Relaxed structures from a DFT study of one Kr atom in densified amorphous SiO2

They can include metastable forms, forms that only their symmetry keeps from distorting, and reference structures, such as a clean host or a free molecule. Many lattices were held, and may come from another functional. Learned potentials proposed many of the starting structures, and made any amorphous part.

A cell of the film with one added Kr (1 Kr, 80 O and 40 Si atoms), relaxed in r2SCAN+rVV10:
121
Lattice="11.6234 0.0906 0.259 0.0904 11.5433 0.0613 0.2577 0.0602 11.6599" pbc="T T T"
Si 0.689 8.532 0.219
O 5.341 4.058 0.377
O 4.242 7.051 0.722
O 9.833 5.739 0.956
O 8.355 1.202 1.144
Si 3.586 0.609 1.238
O 4.841 1.647 1.257
O 1.113 3.574 1.264
O 6.896 9.09 1.288
O 0.551 7.67 1.567
Si 4.955 3.217 1.691
O 2.317 1.308 1.961
O 4.015 10.785 2.063
O 9.521 3.338 2.258
O 3.493 3.634 2.293
Si 9.44 4.975 2.333
Si 2.052 2.852 2.382
Si 4.265 7.017 2.358
Si 9.058 1.802 2.474
O 9.089 9.778 2.525
O 7.935 5.485 2.61
O 6.132 3.613 2.738
Si 7.468 9.563 2.728
O 10.246 0.687 2.755
O 2.75 6.595 2.775
Si 1.475 7.595 2.901
O 5.386 6.051 2.994
O 4.521 8.486 3.037
O 2.038 9.112 3.026
Si 3.509 9.752 3.177
Si 6.594 5.036 3.369
O 6.893 10.96 3.395
O 10.39 5.46 3.537
Si 10.001 10.754 3.459
O 8.021 1.718 3.744
O 1.367 2.813 3.844
O 7.079 8.434 3.829
O 0.617 7.023 4.123
O 11.264 10.008 4.098
Kr 4.806 1.687 4.154
Si 7.612 0.311 4.468
O 3.441 10.579 4.563
O 0.738 0.373 4.825
Si 10.905 6.331 4.792
O 9.083 11.054 4.763
O 7.017 4.922 4.932
Si 0.918 1.942 5.15
O 9.826 7.441 5.284
Si 6.467 8.568 5.321
Si 0.245 10.454 5.256
O 1.209 9.262 5.744
O 5.497 9.796 5.693
O 5.685 7.221 5.765
O 6.987 0.392 5.939
O 11.192 2.678 6.02
O 11.179 5.329 6.035
Si 4.175 10.658 5.998
O 2.044 1.999 6.29
O 7.751 8.787 6.269
Si 7.671 4.896 6.425
O 3.203 7.697 6.38
O 4.33 0.588 6.51
O 8.963 3.912 6.493
Si 8.924 7.732 6.599
O 4.28 3.184 6.695
Si 10.572 3.992 6.733
O 10.871 10.743 6.762
Si 2.218 8.854 6.91
Si 3.448 1.832 7.021
O 8.229 6.323 7.004
Si 4.629 7.236 7.003
O 3.195 10.111 7.163
O 6.502 4.398 7.408
Si 7.138 0.111 7.536
O 4.304 5.75 7.471
Si 4.919 4.295 7.67
O 9.752 8.516 7.752
Si 10.003 10.125 7.967
O 8.652 11.014 8.021
O 6.917 1.612 8.124
O 5.232 8.185 8.176
O 10.973 4.05 8.31
O 1.512 8.432 8.286
O 6.113 10.671 8.26
O 3.205 1.611 8.608
O 1 5.911 8.7
O 4.432 3.829 9.144
Si 5.515 9.457 9.158
O 10.814 10.245 9.347
Si 1.635 7.238 9.366
Si 11.457 5.01 9.528
Si 6.834 2.103 9.663
Si 3.951 2.414 9.794
O 4.094 9.917 9.795
O 7.035 3.69 9.879
O 3.187 7.17 9.864
O 1.487 11.005 10.039
O 10.148 5.828 10.054
O 5.35 1.696 10.213
O 5.411 5.921 10.313
O 6.599 9.058 10.322
O 8.057 1.363 10.357
O 0.585 4.098 10.464
Si 11.523 10.87 10.647
O 0.717 7.565 10.651
Si 2.895 10.481 10.714
Si 6.477 4.829 10.88
O 10.538 0.616 11.037
O 2.881 2.758 10.952
Si 4 6.349 11.019
Si 9.24 6.307 11.318
O 8.858 7.898 11.269
O 8.582 10.537 11.324
O 3.44 0.21 11.41
Si 8.942 0.54 11.392
Si 1.892 3.972 11.417
O 2.864 5.266 11.449
O 7.803 5.569 11.384
Si 7.792 9.131 11.437
O 2.424 9.29 11.739
O 11.481 9.866 11.944

A cell of the film with one added Kr (1 Kr, 80 O and 40 Si atoms), relaxed in r2SCAN+rVV10:
121
Lattice="11.6234 0.0906 0.259 0.0904 11.5433 0.0613 0.2577 0.0602 11.6599" pbc="T T T"
Si 0.652 8.497 0.183
O 11.19 9.79 0.362
O 5.454 3.914 0.651
O 4.074 6.871 0.769
O 1.048 3.178 0.974
O 9.651 5.804 1.032
O 8.323 1.269 1.156
Si 3.589 0.418 1.265
O 6.82 9.187 1.296
O 4.826 1.46 1.425
O 0.513 7.497 1.433
Si 4.856 3.026 1.869
O 4.055 10.526 1.928
O 2.292 1.043 2.015
Si 1.905 2.608 2.224
O 9.626 3.347 2.24
O 3.322 3.423 2.249
Si 9.268 4.941 2.348
Si 4.13 6.808 2.4
Si 9.088 1.842 2.466
O 9.071 9.84 2.531
O 7.677 5.073 2.55
O 10.256 0.715 2.738
Si 7.442 9.665 2.713
O 2.608 6.412 2.82
Si 1.377 7.469 2.806
O 1.961 8.976 2.857
O 5.235 5.834 3.028
O 4.429 8.272 3.058
Si 3.445 9.559 3.05
O 5.78 3.326 3.168
O 6.879 11.072 3.377
Si 6.399 4.803 3.486
Si 9.996 10.802 3.47
O 1.045 2.711 3.576
O 10.045 5.577 3.603
O 8.054 1.805 3.742
O 7.065 8.519 3.796
O 0.448 7.058 4.024
O 11.284 10.117 4.125
O 3.314 10.465 4.365
Si 7.604 0.406 4.458
Si 10.725 6.454 4.768
O 9.063 11.124 4.759
O 0.731 0.453 5.031
Si 0.851 2.063 5.05
O 6.904 4.954 5.006
O 9.762 7.646 5.292
Si 6.441 8.668 5.274
Si 0.209 10.517 5.321
O 5.467 9.914 5.542
O 4.277 0.838 5.704
O 5.691 7.311 5.726
Si 4.135 10.797 5.697
O 1.19 9.336 5.793
O 6.972 0.486 5.927
O 2.146 2.424 5.934
O 11.165 2.835 5.958
O 11.058 5.473 6.001
O 3.25 7.873 6.336
O 7.678 8.904 6.283
O 4.503 3.349 6.395
O 8.895 3.954 6.429
Si 3.579 2.032 6.536
Si 7.636 4.966 6.45
Si 8.849 7.844 6.613
Si 10.49 4.116 6.671
O 10.781 10.719 6.791
Si 2.303 9.045 6.896
O 8.215 6.401 6.959
Si 4.636 7.323 6.957
O 3.244 10.372 6.995
O 4.286 5.831 7.387
Si 7.105 0.171 7.518
O 6.54 4.536 7.539
Si 4.942 4.385 7.556
O 9.64 8.553 7.831
Si 9.933 10.151 8.029
O 3.441 1.561 8.095
O 6.883 1.667 8.12
O 8.595 11.065 8.063
O 5.233 8.231 8.164
O 6.026 10.756 8.195
Kr 0.283 1.461 8.3
O 10.803 4.245 8.252
O 1.7 8.573 8.311
O 0.886 6.046 8.602
O 4.344 3.81 8.936
Si 5.464 9.534 9.115
Si 1.622 7.301 9.308
Si 3.88 2.344 9.445
O 10.749 10.238 9.411
Si 11.349 5.154 9.469
Si 6.734 2.059 9.681
O 4.009 9.923 9.72
O 3.117 7.044 9.905
O 6.949 3.614 10.001
O 5.204 1.674 10.12
O 10.068 5.928 10.1
O 1.429 10.963 10.117
O 0.473 4.158 10.336
O 6.532 9.185 10.31
O 7.918 1.265 10.386
O 5.295 5.705 10.428
O 2.646 2.584 10.456
O 0.643 7.655 10.535
Si 2.855 10.436 10.724
Si 11.461 10.852 10.721
Si 6.416 4.713 11.045
O 10.486 0.608 11.11
Si 3.877 6.175 11.052
Si 1.794 3.769 11.182
Si 9.12 6.346 11.349
O 8.72 7.923 11.287
O 3.431 0.153 11.409
Si 8.885 0.549 11.43
O 2.812 5.008 11.408
O 7.711 5.572 11.398
Si 7.706 9.188 11.446
O 8.583 10.535 11.377
O 2.407 9.218 11.721

A cell of the film with one added Kr (1 Kr, 80 O and 40 Si atoms), relaxed in r2SCAN+rVV10:
121
Lattice="11.6575 -0.2439 0.1905 -0.2482 11.7845 -0.1265 0.1936 -0.1264 11.6049" pbc="T T T"
O 1.225 5.705 0.18
O 7.48 7.844 0.176
O 2.862 9.896 0.227
Si 7.086 6.258 0.275
Si 1.694 10.986 0.263
O 4.497 2.823 0.385
Si 10.81 9.199 0.397
O 5.348 9.259 0.622
O 3.497 7.475 0.74
O 5.642 0.55 0.827
O 8.136 5.215 0.928
Si 4.214 6.052 0.92
O -0.062 8.209 0.912
Si 9.715 4.934 0.993
Si 3.848 8.997 1.111
O 10.186 3.399 1.278
O 5.788 6.174 1.263
O 9.899 9.908 1.538
Si 5.06 1.877 1.564
Si 1.604 5.391 1.731
O 1.463 11.312 1.808
O 3.214 5.275 1.946
O 0.014 1.515 2.058
O 1.021 3.927 2.067
O 10.222 5.948 2.157
Si 11.306 2.845 2.327
O 6.248 2.611 2.396
Si 11.267 7.148 2.464
O 3.879 1.557 2.63
O 0.965 6.573 2.667
O 3.7 9.235 2.712
Si 0.786 0.372 2.929
Si 10.076 9.813 3.162
Kr 7.56 7.524 3.441
O 10.636 8.288 3.461
O 11.16 10.895 3.689
O 10.653 3.134 3.75
Si 6.493 3.333 3.828
O 5.571 4.654 3.885
O 8.7 10.297 3.867
O 8.072 3.658 4.015
O 4.457 7.085 4.016
O 1.764 0.924 4.082
Si 3.294 1.44 4.146
Si 3.626 8.475 4.141
O 8.985 1.193 4.36
Si 9.319 2.767 4.549
O 2.058 8.184 4.506
Si 8.242 11.542 4.809
O 3.209 2.843 4.922
Si 4.924 5.778 4.855
O 6.871 -0.182 5.017
O 4.293 0.492 5.015
O 6.12 2.357 5.071
O 4.324 9.373 5.309
O 0.941 4.061 5.513
Si 5.771 0.866 5.592
O 3.557 5.243 5.552
Si 2.55 3.992 5.83
O 6.123 6.194 5.872
Si 1.215 8.067 5.883
O 9.806 3.163 6.029
O 11.304 7.363 6.021
O 8.854 6.168 6.195
O 8.919 11.326 6.249
Si 11.254 3.609 6.64
O 1.466 9.521 6.581
Si 7.368 6.156 6.898
Si 10.283 6.45 6.934
O 1.909 6.972 6.872
Si 4.793 9.322 6.855
O 6.387 9.555 7.046
O 5.822 0.86 7.213
O 10.994 5.054 7.294
O 2.612 3.715 7.424
O 4.378 7.856 7.436
O 11.529 2.448 7.703
O 7.128 4.849 7.817
O 4.206 10.537 7.761
Si 9.098 11.367 7.842
O 7.437 7.428 7.865
Si 2.986 7.286 8.057
Si 1.421 9.668 8.203
O 10.889 -0.046 8.347
Si 7.265 8.956 8.279
O 9.968 7.122 8.385
O 8.58 9.919 8.407
Si 5.091 0.141 8.472
O 8.479 0.823 8.585
O 1.762 11.113 8.706
O 3.186 5.888 8.831
O 11.552 9.1 8.75
Si 11.418 1.403 8.912
Si 2.469 4.409 8.866
O 2.409 8.561 8.885
O 3.866 1.079 8.954
Si 7.101 4.347 9.343
O 1.217 1.653 9.38
O 0.949 4.61 9.391
O 8.379 3.384 9.527
Si 10.876 7.859 9.484
Si 2.448 0.66 9.591
O 5.789 3.442 9.663
O 6.495 8.87 9.705
O 6.039 -0.085 9.777
Si 8.765 1.854 9.825
O 0.389 7.11 9.81
O 3.164 3.405 9.922
O 10.365 1.848 10.068
O 7.1 5.611 10.355
Si 0.427 5.66 10.505
Si 4.552 3.624 10.689
O 10.113 8.483 10.78
O 7.895 1.324 11.081
O 4.444 5.164 11.124
Si 6.846 0.094 11.196
O 2.617 0.378 11.176
O 10.556 5.155 11.156
O 0.485 10.32 11.241
Si 6.838 9.031 11.284
O 7.467 10.532 11.396

A cell of the film with one added Kr (1 Kr, 80 O and 40 Si atoms), relaxed in r2SCAN+rVV10:
121
Lattice="11.6575 -0.2439 0.1905 -0.2482 11.7845 -0.1265 0.1936 -0.1264 11.6049" pbc="T T T"
O 1.228 5.67 0.228
O 7.499 7.866 0.243
O 2.881 9.886 0.193
Si 7.12 6.271 0.313
Si 1.696 10.96 0.264
O 4.472 2.841 0.358
Si 10.81 9.171 0.404
O 5.364 9.274 0.686
O 5.589 0.559 0.755
O 3.514 7.482 0.76
O -0.032 8.21 0.933
O 8.17 5.233 0.98
Si 4.244 6.067 0.95
Si 9.755 4.981 1.05
Si 3.849 9.009 1.123
O 10.293 3.474 1.337
O 5.818 6.185 1.299
Si 5.028 1.881 1.523
O 9.856 9.833 1.532
Kr 8.8 0.798 1.784
Si 1.633 5.416 1.787
O 1.491 11.216 1.83
O 0.239 1.541 1.877
O 3.245 5.287 1.975
O 1.048 3.987 2.233
O 10.232 5.996 2.225
O 6.223 2.611 2.346
Si 11.394 2.816 2.34
Si 11.297 7.184 2.505
O 3.855 1.57 2.599
O 1.003 6.622 2.696
O 3.677 9.257 2.718
Si 0.819 0.378 2.867
Si 10.052 9.822 3.155
O 10.666 8.329 3.496
O 11.078 11.001 3.593
O 10.696 2.763 3.764
Si 6.536 3.284 3.787
O 8.137 3.514 3.945
O 5.673 4.642 3.889
O 4.497 7.077 3.935
O 8.66 10.229 3.877
O 1.758 0.923 4.057
Si 3.287 1.441 4.123
Si 3.657 8.459 4.126
O 2.1 8.163 4.528
Si 9.351 2.668 4.616
O 8.965 1.117 4.771
Si 4.999 5.797 4.801
O 3.227 2.83 4.933
Si 8.208 11.397 4.928
O 4.284 0.461 4.957
O 6.138 2.293 5.008
O 6.589 11.501 4.951
O 4.385 9.325 5.297
O 0.989 4.105 5.496
O 3.645 5.243 5.526
Si 5.751 0.826 5.564
Si 2.601 4.02 5.817
O 6.205 6.313 5.764
Si 1.241 8.062 5.894
O 9.854 3.329 5.988
O 11.332 7.356 6.033
O 8.897 6.156 6.205
O 8.898 10.968 6.313
Si 11.311 3.65 6.635
O 1.47 9.525 6.579
Si 7.392 6.232 6.855
O 1.94 6.975 6.888
Si 4.777 9.333 6.863
Si 10.319 6.442 6.953
O 5.735 0.887 7.186
O 6.338 9.643 7.168
O 11.075 5.075 7.339
O 2.625 3.771 7.42
O 4.394 7.868 7.469
O 11.538 2.429 7.652
O 4.076 10.563 7.662
O 7.025 4.974 7.8
O 7.491 7.517 7.795
Si 9.082 11.298 7.87
Si 2.996 7.308 8.085
Si 1.41 9.681 8.2
O 10.864 -0.055 8.343
Si 4.98 0.141 8.41
O 8.454 0.836 8.41
O 9.982 7.094 8.408
Si 7.232 8.98 8.354
O 8.527 9.944 8.602
O 11.545 9.08 8.741
O 1.692 11.132 8.722
O 3.785 1.097 8.934
Si 11.373 1.411 8.887
Si 2.462 4.44 8.872
O 3.181 5.917 8.872
O 2.411 8.591 8.892
Si 7.071 4.416 9.307
O 1.143 1.667 9.426
O 8.337 3.42 9.356
O 0.944 4.618 9.415
Si 10.895 7.837 9.496
Si 2.384 0.675 9.611
O 5.768 3.505 9.639
O 5.918 -0.172 9.702
Si 8.673 1.88 9.654
O 0.427 7.115 9.837
O 6.448 8.758 9.758
O 3.152 3.433 9.924
O 10.261 1.866 9.986
O 7.146 5.623 10.388
Si 0.444 5.666 10.542
Si 4.543 3.662 10.681
O 7.718 1.361 10.848
O 10.124 8.447 10.789
Si 6.744 0.087 11.087
O 4.462 5.193 11.146
O 2.59 0.372 11.189
O 10.566 5.205 11.199
Si 6.826 9.024 11.315
O 0.471 10.314 11.256
O 7.401 10.553 11.31

A cell of the film with one added Kr (1 Kr, 80 O and 40 Si atoms), relaxed in r2SCAN+rVV10:
121
Lattice="11.6575 -0.2439 0.1905 -0.2482 11.7845 -0.1265 0.1936 -0.1264 11.6049" pbc="T T T"
Si 1.556 10.855 0.107
O 1.282 5.89 0.194
O 7.184 7.957 0.228
Si 10.507 9.241 0.277
O 4.537 2.689 0.366
Si 6.993 6.352 0.369
O 5 9.519 0.359
O 3.603 7.416 0.56
O 2.331 9.568 0.653
O 5.727 0.53 0.928
Si 4.224 6.007 0.982
O 11.298 8.002 0.95
Si 9.71 5.202 1.14
O 8.164 5.54 1.082
Si 3.712 8.911 1.113
O 1.874 0.126 1.436
O 10.017 3.65 1.448
O 5.764 6.144 1.416
O 9.51 9.854 1.395
O 0.116 1.941 1.588
Si 5.19 1.9 1.604
Si 1.58 5.692 1.778
O 3.162 5.425 2.066
O 6.422 2.678 2.332
Si 11.25 3.104 2.332
O 0.824 4.37 2.26
O 10.259 6.115 2.373
Si 11.236 7.405 2.448
Si 0.815 0.77 2.454
O 1.044 7.021 2.558
O 4.048 1.722 2.72
O 3.864 8.963 2.727
Si 10.001 10.055 2.941
O 11.045 11.295 2.998
O 10.71 8.63 3.387
O 1.69 1.326 3.713
O 10.721 2.873 3.811
Si 6.618 3.284 3.83
O 5.689 4.584 3.949
O 8.731 10.36 3.877
Si 3.254 1.571 4.118
O 8.173 3.638 4.135
O 4.86 7.041 4.093
Kr 1.668 10.377 4.106
Si 3.843 8.279 4.194
O 8.867 1.17 4.459
Si 9.38 2.681 4.648
O 2.401 7.658 4.647
O 6.506 11.481 4.815
Si 8.13 11.508 4.843
Si 5.106 5.701 4.946
O 4.168 0.515 5
O 6.14 2.246 4.975
O 3.201 2.852 5.075
O 4.353 9.321 5.346
Si 5.695 0.796 5.521
O 0.989 4.136 5.643
O 3.679 5.248 5.583
O 11.481 6.795 5.704
Si 1.321 7.596 5.835
Si 2.61 4.064 5.937
O 6.254 6.077 6.021
O 9.934 3.031 6.12
O 8.925 6.067 6.195
O 8.737 11.308 6.313
O 1.17 9.072 6.475
Si 11.337 3.545 6.777
Si 10.395 6.303 6.837
Si 4.891 9.22 6.871
O 6.502 9.319 6.945
Si 7.509 6.076 7.014
O 1.937 6.698 7.041
O 5.87 0.809 7.14
O 4.407 7.763 7.439
O 2.683 3.841 7.533
O 10.929 4.933 7.499
O 11.719 2.396 7.824
O 4.427 10.448 7.826
O 1.83 11.165 7.863
Si 9.023 11.391 7.883
O 7.306 4.783 7.954
O 7.64 7.334 8.014
O 10.258 7.365 8.05
Si 1.403 9.631 7.964
Si 3.029 7.246 8.133
O 10.833 -0.051 8.304
Si 7.319 8.88 8.283
Si 5.18 0.139 8.445
O 8.545 9.939 8.47
O 8.478 0.874 8.673
O 2.438 8.635 8.748
O 3.876 1.039 8.796
O 0.016 9.574 8.754
Si 11.468 1.302 8.973
Si 2.497 4.466 9
O 3.233 5.946 9.066
Si 2.483 0.357 9.216
Si 10.926 7.98 9.371
O 1.237 1.324 9.486
Si 7.16 4.323 9.483
O 0.969 4.661 9.515
O 6.387 8.874 9.613
O 5.828 3.413 9.69
O 0.37 7.18 9.744
O 6.058 0.063 9.81
O 8.447 3.397 9.765
Si 8.833 1.849 9.944
O 3.171 3.367 9.971
O 10.44 1.799 10.127
O 2.526 11.281 10.423
O 7.075 5.597 10.482
Si 0.438 5.79 10.556
O 9.952 8.495 10.577
Si 4.578 3.531 10.714
Si 6.863 0.122 11.238
O 7.986 1.286 11.198
Si 6.595 9.102 11.206
O 4.493 5.026 11.257
O 10.592 5.337 11.303
O 0.195 10.446 11.347
O 7.392 10.503 11.35

A cell of the film with one added Kr (1 Kr, 80 O and 40 Si atoms), relaxed in r2SCAN+rVV10:
121
Lattice="11.6575 -0.2439 0.1905 -0.2482 11.7845 -0.1265 0.1936 -0.1264 11.6049" pbc="T T T"
Si 1.541 10.947 0.115
O 1.234 5.813 0.16
O 7.215 7.954 0.234
Si 6.973 6.343 0.324
O 4.483 2.915 0.445
Si 10.584 9.135 0.369
O 5.005 9.443 0.355
O 2.383 9.737 0.722
O 5.616 0.643 0.884
O 3.465 7.473 0.92
Si 9.639 5.022 1.031
O 8.085 5.371 0.956
Si 4.167 6.044 1.008
O 11.402 7.905 1.046
Si 3.716 9.023 1.218
O 1.747 0.329 1.345
O 10.011 3.466 1.318
O 5.732 6.149 1.368
O 9.598 9.732 1.509
Si 5.101 1.994 1.619
Si 1.55 5.431 1.71
O 0.893 3.99 1.996
O 3.145 5.227 1.977
O 10.157 5.946 2.258
O 11.406 1.411 2.421
O 6.339 2.715 2.394
Si 11.145 2.992 2.388
Si 11.204 7.156 2.472
O 0.929 6.619 2.64
Si 0.83 0.532 2.653
O 3.97 1.718 2.732
O 3.903 9.278 2.811
Si 10.117 9.818 3.058
O 11.432 10.747 3.136
Kr 7.493 7.733 3.541
O 10.638 8.314 3.474
O 10.57 3.418 3.817
O 1.806 0.858 3.899
Si 6.49 3.365 3.876
O 5.548 4.667 3.924
O 8.936 10.44 3.954
O 4.487 7.095 4.129
Si 3.297 1.417 4.173
O 8.026 3.742 4.219
Si 3.665 8.487 4.2
O 9.01 1.301 4.336
O 2.082 8.16 4.408
Si 9.317 2.863 4.643
O 6.921 -0.168 4.924
Si 8.547 -0.132 4.939
Si 4.924 5.762 4.93
O 4.294 0.419 4.999
O 6.053 2.329 5.042
O 3.12 2.721 5.091
O 4.215 9.389 5.437
Si 5.78 0.817 5.544
O 0.922 4.056 5.608
O 3.553 5.179 5.57
O 11.335 6.956 5.719
Si 1.138 7.899 5.694
Si 2.532 3.962 5.914
O 6.115 6.156 5.964
O 9.858 3.041 6.148
O 8.837 6.079 6.195
O 8.86 11.517 6.307
O 0.956 9.363 6.358
Si 11.274 3.559 6.77
Si 10.306 6.353 6.839
O 1.937 6.961 6.758
Si 4.81 9.299 6.936
Si 7.387 6.132 6.955
O 6.42 9.463 6.965
O 5.894 0.796 7.165
O 10.921 4.987 7.431
O 2.604 3.779 7.515
O 4.396 7.829 7.515
O 11.64 2.437 7.848
O 7.165 4.842 7.901
O 7.539 7.416 7.913
Si 1.244 9.767 7.894
O 4.328 10.51 7.897
O 1.705 11.293 7.893
Si 9.039 11.469 7.895
Si 2.92 7.347 7.999
O 10.151 7.328 8.127
Si 7.288 8.959 8.248
O 10.829 -0.001 8.421
O 8.543 9.991 8.393
Si 5.139 0.191 8.468
O 2.301 8.73 8.594
O 8.456 0.916 8.698
O 3.843 1.117 8.788
Si 2.417 4.486 8.941
O 3.043 6.009 8.892
O 11.553 9.34 8.925
Si 11.434 1.385 9.041
Si 2.441 0.457 9.232
Si 7.089 4.387 9.437
Si 10.887 7.965 9.404
O 0.888 4.637 9.456
O 1.214 1.446 9.551
O 6.444 8.934 9.631
O 5.765 3.49 9.724
O 8.375 3.453 9.705
O 0.361 7.172 9.746
O 6.025 0.101 9.822
Si 8.781 1.916 9.953
O 3.13 3.475 9.977
O 10.386 1.895 10.171
O 7.028 5.687 10.402
O 2.496 11.356 10.417
Si 0.39 5.752 10.521
Si 4.519 3.694 10.737
O 9.979 8.427 10.68
O 7.927 1.358 11.207
O 4.41 5.243 11.162
O 10.537 5.258 11.224
Si 6.627 9.12 11.23
Si 6.812 0.183 11.254
O 0.22 10.364 11.369
O 7.339 10.566 11.422

A cell of the film with one added Kr (1 Kr, 80 O and 40 Si atoms), relaxed in r2SCAN+rVV10:
121
Lattice="11.7493 -0.0662 -0.1625 -0.0661 11.8733 -0.0341 -0.1629 -0.0379 11.2884" pbc="T T T"
O 8.088 5.351 -0.105
O 3.136 7.336 0.016
Si 1.946 6.278 0.274
O 0.59 7.171 0.412
O 2.376 9.893 0.396
Si 9.548 4.999 0.528
Si 3.51 8.771 0.611
Si 10.328 10.557 0.633
O 0.11 11.112 0.649
O 7.026 7.593 0.689
O 6.117 1.678 0.836
O 10.348 8.945 0.858
O 2.137 1.296 1.132
Si 11.132 7.571 1.236
O 6.165 11.012 1.185
O 10.127 6.31 1.275
O 9.28 3.826 1.58
O 2.191 5.324 1.565
O 9.801 11.475 1.868
Si 5.942 0.53 2.008
O 3.654 8.458 2.212
Si 6.94 7.546 2.293
O 11.626 1.62 2.412
O 4.452 0.807 2.578
Si 1.489 1.636 2.559
O 4.419 4.275 2.615
Si 2.816 4.509 2.825
O 6.266 6.164 2.795
O 0.057 7.947 2.831
O 6.087 8.852 2.76
Si 10.341 0.772 2.939
O 8.42 7.737 2.929
O 2.076 3.076 3.022
Si 8.746 3.394 3.035
O 9.101 1.81 3.14
O 7.131 3.694 3.135
Si 5.835 4.687 3.319
O 6.788 0.323 3.391
O 1.992 0.354 3.423
Si 4.596 9 3.411
Si 3.567 0.12 3.742
O 3.974 10.452 3.762
O 8.384 10.2 3.946
O 9.622 4.232 4.131
O 2.51 5.412 4.142
Si 8.672 8.639 4.254
O 10.814 0.149 4.373
Si -0.019 8.266 4.398
Si 7.289 11.238 4.535
O 10.203 8.458 4.719
O 4.845 8.216 4.829
O 0.982 9.5 4.785
O 5.367 4.681 4.86
O 3.675 0.885 5.172
O 0.53 6.977 5.182
O 0.411 4.432 5.34
Si 1.452 5.664 5.337
O 7.558 8.141 5.338
Si 10.614 3.965 5.395
O 6.19 10.362 5.382
O 8.054 0.276 5.672
O 10.61 2.396 5.657
Si 6.104 8.77 5.743
Si 11.195 0.909 5.766
O 1.044 1.068 6.188
O 7.543 4.498 6.165
Si 5.931 4.498 6.34
Si 1.656 9.611 6.265
Si 2.614 0.661 6.394
O 2.696 8.408 6.538
O 2.501 10.937 6.567
O 10.06 4.754 6.699
O 2.258 5.862 6.732
O 10.308 0.272 6.983
Si 8.694 0.531 7.113
O 5.276 3.207 7.069
O 5.649 5.799 7.215
Si 8.584 5.058 7.264
O 5.878 8.425 7.305
O 0.404 9.487 7.291
O 8.159 2.029 7.416
O 3.277 1.461 7.62
O 8.475 6.642 7.585
Si 2.628 7.185 7.598
Si 4.149 2.724 8.139
Si 5.51 7.081 8.153
O 3.1 3.963 8.335
O 8.798 9.227 8.319
O 10.772 7.544 8.415
O 8.048 11.589 8.354
O 3.947 7.111 8.502
Si 9.197 7.69 8.577
Si 0.294 8.576 8.622
O 8.195 4.293 8.654
O 1.516 7.548 8.7
Si 8.296 2.688 8.877
O 0.371 3.64 8.945
O 9.802 2.332 9.292
Si 1.908 3.939 9.424
Si 8.317 10.37 9.367
O 4.87 2.337 9.53
O 6.363 6.91 9.5
Si 11.02 3.139 9.918
O 0.304 9.578 9.872
O 7.337 2.067 10.004
O 1.605 0.078 10.144
O 8.818 7.421 10.124
O 5.47 -0.033 10.172
O 6.996 9.849 10.151
O 2.366 2.661 10.312
O 1.788 5.283 10.275
Si 5.887 1.518 10.475
O 9.351 10.794 10.543
O 10.471 4.434 10.728
Si 7.441 6.785 10.69
Si 1.466 1.496 10.936
Si 1.049 10.593 10.867
O -0.031 2.104 11.033
Si 5.741 10.469 10.955
Kr 4.901 4.817 11.105
O 4.625 9.313 11.083

A cell of the film with one added Kr (1 Kr, 80 O and 40 Si atoms), relaxed in r2SCAN+rVV10:
121
Lattice="11.7493 -0.0662 -0.1625 -0.0661 11.8733 -0.0341 -0.1629 -0.0379 11.2884" pbc="T T T"
O 8.026 5.233 -0.079
O 3.259 7.383 0.087
O 4.815 9.537 0.13
Si 2.056 6.307 0.218
O 0.655 7.143 0.288
O 2.316 9.873 0.326
Si 9.544 4.978 0.477
O 6.742 7.378 0.649
O 0.116 11.174 0.563
Si 3.482 8.844 0.721
Si 10.375 10.559 0.657
O 10.447 8.937 0.768
O 6.221 1.813 0.996
O 2.168 1.259 1.111
Si 11.191 7.534 1.112
O 10.126 6.324 1.151
O 6.399 11.137 1.348
O 9.383 3.797 1.542
O 2.216 5.322 1.499
O 9.925 11.398 1.976
Si 6.046 0.635 2.154
Si 6.815 7.49 2.253
O 3.46 8.556 2.338
O 11.686 1.606 2.425
Si 1.547 1.628 2.544
O 4.474 4.311 2.465
O 4.513 0.848 2.649
Si 2.87 4.51 2.742
O 8.333 7.806 2.725
O 0.12 7.851 2.711
O 5.954 8.792 2.712
O 6.282 6.131 2.948
Si 10.42 0.758 2.994
O 2.148 3.074 2.959
Si 8.801 3.372 2.98
O 7.187 3.66 3.042
O 9.16 1.789 3.121
Si 5.864 4.6 3.281
O 2.052 0.375 3.446
Si 4.526 9.012 3.473
O 6.795 0.411 3.594
Si 3.619 0.165 3.814
O 8.347 10.191 3.92
O 4.042 10.504 3.866
O 9.63 4.248 4.078
O 2.552 5.388 4.08
Si 8.626 8.608 4.105
Si -0.05 8.191 4.262
O 10.884 0.223 4.467
O 10.155 8.356 4.522
Si 7.316 11.215 4.634
O 0.868 9.474 4.665
O 5.369 4.356 4.801
O 4.822 8.212 4.872
O 0.511 6.927 5.074
O 3.676 0.932 5.248
Si 1.457 5.633 5.247
O 7.55 8.048 5.197
O 0.418 4.396 5.266
Si 10.605 4.015 5.358
O 6.253 10.293 5.481
O 10.515 2.467 5.72
Si 6.146 8.68 5.74
O 8.155 0.177 5.775
Si 11.208 1.028 5.853
O 7.533 4.503 6.157
Si 1.473 9.619 6.163
O 1.051 1.331 6.276
Si 5.923 4.347 6.301
Si 2.566 0.733 6.436
O 2.563 8.456 6.447
O 2.197 11.019 6.419
O 10.062 4.884 6.616
O 2.228 5.866 6.657
O 10.367 0.354 7.087
O 5.362 3.066 7.123
O 5.479 5.67 7.077
Si 8.738 0.535 7.211
Si 8.585 5.106 7.224
O 0.22 9.394 7.179
O 5.999 8.223 7.284
O 8.129 2.019 7.465
Si 2.549 7.216 7.498
O 8.425 6.682 7.569
O 3.329 1.381 7.716
Si 5.439 6.91 8.078
Si 4.217 2.663 8.211
O 3.165 3.914 8.288
O 3.883 7.13 8.374
O 8.748 9.245 8.412
Kr 4.073 10.284 8.495
O 8.072 11.621 8.459
O 8.26 4.331 8.623
O 1.437 7.548 8.614
O 10.681 7.549 8.579
Si 9.092 7.691 8.64
Si 0.206 8.571 8.577
Si 8.337 2.731 8.893
O 0.445 3.711 8.949
O 9.866 2.361 9.227
Si 1.997 3.967 9.401
O 6.18 6.57 9.472
Si 8.281 10.387 9.466
O 4.933 2.442 9.658
O 0.306 9.665 9.743
Si 11.069 3.175 9.88
O 1.632 0.128 10.094
O 7.417 2.19 10.098
O 8.576 7.37 10.133
O 2.007 5.347 10.2
O 2.41 2.705 10.333
O 6.952 9.874 10.25
O 5.58 0.099 10.395
Si 5.977 1.659 10.631
O 9.296 10.828 10.646
O 10.463 4.462 10.653
Si 7.256 6.607 10.673
Si 1.046 10.634 10.782
Si 1.502 1.526 10.924
O 0.012 2.156 11.019
Si 5.815 10.581 11.158
